Relaxed structures from a DFT study of these cases:
- an N dangling bond (backed by two Si) with added H near the interface of SiO2 on Si3N4
- an N dangling bond (backed by two Si) near the interface of SiO2 on Si3N4

They can include metastable forms and reference structures, such as a clean host or a free molecule. Learned potentials proposed many of the starting structures, and made any amorphous part.

A periodic cell (H10N81O75Si97, charge -2, net moment 1 μB), relaxed in HSE06:
263
Lattice="11.3 0 0 0 11.3 0 0.0291 0.0511 25.4063" pbc="T T T"
O 6.32 10.154 0.135
Si 6.879 8.633 0.247
Si 3.234 9.737 0.31
O 10.503 10.596 0.325
O 9.024 5.919 0.356
N 1.81 6.484 0.353
N 10.733 7.874 0.432
Si 9.649 2.266 0.703
O 5.015 5.928 0.788
N 4.212 8.379 0.813
O 11.102 2.96 0.932
N 1.692 9.279 0.872
Si 1.168 2.033 1.065
Si 6.147 4.807 1.092
N 3.799 11.154 1.078
N 8.321 3.115 1.296
Si 3.496 3.841 1.329
Si 5.529 10.924 1.283
Si 10.027 6.624 1.421
N 6.289 1.053 1.61
O 2.58 2.544 1.658
N 5.108 3.523 1.718
N 9.278 0.885 1.823
N 6.647 7.973 1.825
Si 10.636 11.142 1.89
N 11.222 5.514 1.998
Si 1.541 6.145 1.979
Si 7.792 1.617 2.08
N 0.692 0.892 2.21
N 2.724 4.965 2.33
N 7.134 5.296 2.425
Si 5.055 8.428 2.385
Si 1.326 9.205 2.578
Si 5.536 2.167 2.724
Si 8.058 3.911 2.817
N 11.001 9.779 2.842
N 5.227 10.072 2.791
N 9.171 7.119 2.894
Si 3.774 11.037 2.884
Si 7.415 6.936 2.967
H 10.289 9.068 2.963
N 1.491 7.555 3.072
N 7.091 2.562 3.406
Si 11.002 4.626 3.463
H 3.651 6.901 3.481
N 2.402 10.2 3.496
N 4.327 1.279 3.617
N 0.897 3.428 3.727
N 9.516 3.85 3.735
N 4.435 7.5 3.686
Si 0.731 1.697 3.841
Si 2.4 4.247 3.857
H 9.764 1.906 4.157
N 10.49 1.27 4.448
Si 9.677 6.718 4.54
N 11.187 6.001 4.629
N 6.854 7.394 4.572
N 2.451 5.681 4.713
Si 1.373 6.926 4.734
N 1.993 1.146 4.884
N 3.449 3.532 4.985
Si 3.554 1.872 5.114
N 8.455 5.554 5.091
Si 1.925 10.721 5.107
H 7.464 2.444 5.216
Si 5.271 7.197 5.17
Si 9.055 4.026 5.468
N 0.358 10.418 5.667
Si 10.317 0.312 5.805
N 9.29 7.772 5.841
Si 7.804 6.844 5.926
N 8.133 2.683 5.951
Si 3.359 5.014 5.957
N 4.931 5.648 5.958
N 1.875 7.712 6.198
N 3.118 10.143 6.203
H 5.603 10.687 6.287
N 8.962 10.669 6.279
H 10.861 5.025 6.399
N 5.092 8.273 6.548
N 4.23 1.534 6.655
N 10.19 4.316 6.66
Si 3.386 8.529 6.809
Si 9.326 9.072 6.904
Si 4.355 11.126 6.911
N 10.771 0.841 7.337
N 2.286 5.178 7.333
N 7.037 6.551 7.392
Si 0.389 10.632 7.385
Si 7.511 2.475 7.549
Si 5.785 5.278 7.488
N 6.119 3.528 7.577
Si 1.862 6.803 7.739
N 7.726 9.149 7.738
Si 8.03 10.883 7.764
N 6.844 0.844 7.885
Si 6.351 8.111 7.864
N 10.796 9.27 7.937
N 1.667 0.189 8.13
Si 4.736 2.583 8.074
N 0.633 3.142 8.234
Si 10.298 3.76 8.244
N 3.171 7.723 8.324
Si 0.575 1.479 8.458
N 8.973 2.683 8.504
Si 2.003 4.06 8.599
N 4.286 10.802 8.616
N 3.294 3.062 8.84
N 4.859 5.513 8.791
N 0.599 6.95 8.925
Si 5.694 0.361 9.191
N 8.92 11.149 9.208
Si 0.285 8.605 9.298
Si 4.351 6.933 9.392
Si 2.666 10.944 9.399
N 5.637 8.129 9.459
Si 9.458 1.453 9.628
N 10.257 4.835 9.575
N 5.164 1.863 9.653
N 1.721 9.542 9.859
N 11.139 1.306 10.017
N 1.738 4.834 10.123
H 9.385 4.861 10.08
Si 0.276 5.732 10.174
N 6.468 10.64 10.284
Si 3.626 2.263 10.369
N 2.588 0.908 10.588
Si 8.047 11.177 10.671
Si 5.848 9.134 10.822
N 10.914 8.703 10.875
N 8.402 1.569 10.966
N 3.859 6.517 11.014
H 8.814 7.056 10.997
Si 2.971 5.027 11.294
Si 0.768 1.079 11.488
Si 1.166 9.283 11.458
N 3.674 3.465 11.673
Si 9.989 7.549 11.732
N 11.178 6.26 11.806
O 7.002 8.737 11.935
N 4.447 9.185 11.899
Si 3.737 7.649 12.278
N 0.931 10.737 12.266
N 8.636 10.768 12.251
N 2.023 8.053 12.406
Si 8.977 1.191 12.516
N 10.598 1.62 12.671
O 2.249 5.433 12.727
Si 1.165 6.626 12.892
O 5.575 4.71 12.963
Si 7.373 9.948 12.989
N 6.024 11.063 13.043
Si 4.458 3.53 13.233
N 9.598 8.163 13.291
Si 4.552 10.241 13.303
H 10.121 9.016 13.46
O 5.283 2.219 13.645
O 3.225 11.123 13.573
O 7.911 1.675 13.675
N 4.64 7.055 13.738
Si 1.641 10.797 13.789
Si 5.98 5.958 13.897
O 7.436 6.738 13.883
Si 6.412 1.145 13.966
Si 0.029 1.916 14.125
O 1.073 3.146 14.246
O 0.822 6.882 14.48
Si 8.39 7.942 14.477
O 0.874 0.616 14.642
O 3.522 3.764 14.599
N 7.534 9.433 14.639
O 1.429 9.469 14.684
N 4.814 9.541 14.895
Si 4.482 7.916 15.217
O 10.215 2.2 15.261
O 6.176 5.182 15.328
Si 2.179 3.317 15.409
Si 1.491 8.044 15.408
O 6.337 0.519 15.484
Si 6.251 10.179 15.611
O 3.007 7.651 15.797
O 9.087 7.753 15.932
O 2.388 1.908 16.256
O 5.568 7.406 16.347
O 1.5 4.383 16.495
Si 6.292 5.992 16.707
Si 10.231 1.998 16.835
O 10.447 5.78 16.848
O 0.804 8.235 16.865
O 8.746 1.534 17.208
Si 9.26 6.805 17.218
O 6.151 9.96 17.241
O 0.069 0.967 17.318
Si 1.675 0.905 17.357
Si 0.176 4.672 17.416
O 7.777 6.138 17.352
O 1.958 10.58 17.474
O 10.567 3.362 17.608
O 5.454 5.128 17.749
Si 1.21 9.25 18.067
O 4.685 2.788 18.384
Si 7.961 1.786 18.574
O 7.269 3.25 18.611
O 9.631 7.534 18.64
Si 5.835 10.762 18.609
O 6.828 0.698 18.743
O 2.265 1.556 18.73
Si 5.795 3.914 18.733
O 11.094 9.698 18.728
O 4.381 0.155 18.77
O 0.562 5.135 18.908
Si 3.824 1.635 19.126
O 2.084 8.403 19.181
Si 9.972 8.855 19.53
O 9.03 1.509 19.746
O 8.565 9.601 19.78
O 6.036 9.834 19.935
O 5.734 4.63 20.176
O 3.834 6.579 20.208
Si 0.728 4.985 20.497
Si 2.498 7.483 20.466
O 3.91 2.112 20.669
O 1.83 3.82 20.714
O 1.317 6.447 20.932
Si 7.369 9.845 20.858
O 10.596 8.75 21.042
Si 4.834 5.623 21.075
Si 8.962 0.987 21.269
O 10.65 4.551 21.295
Si 3.123 3.251 21.497
O 7.661 11.319 21.521
O 10.234 0.059 21.624
O 2.873 8.466 21.711
O 3.982 4.551 21.948
O 5.791 6.537 21.977
O 7.272 8.703 22.003
O 8.967 2.402 22.065
Si 10.837 9.95 22.136
O 1.115 10.258 22.363
Si 10.047 3.555 22.468
O 2.659 2.474 22.809
Si 6.811 7.401 22.877
O 11.296 2.696 22.997
Si 2.189 9.207 22.966
O 8.089 6.481 23.271
O 10.142 9.455 23.5
Si 1.414 2.953 23.689
O 9.336 4.34 23.692
O 1.462 4.629 23.758
O 1.284 8.148 23.796
O 3.687 6.553 24.014
O 3.224 9.831 24.057
Si 8.341 5.372 24.444
N 6.119 7.793 24.391
Si 2.551 5.514 24.595
H 9.551 1.841 24.734
O 1.509 1.891 24.905
O 6.934 4.772 25.02
Si 4.717 7.174 25.144
Si 9.971 9.272 25.095
O 3.368 4.244 25.183
O 8.45 8.888 25.337
Si 1.088 8 25.392
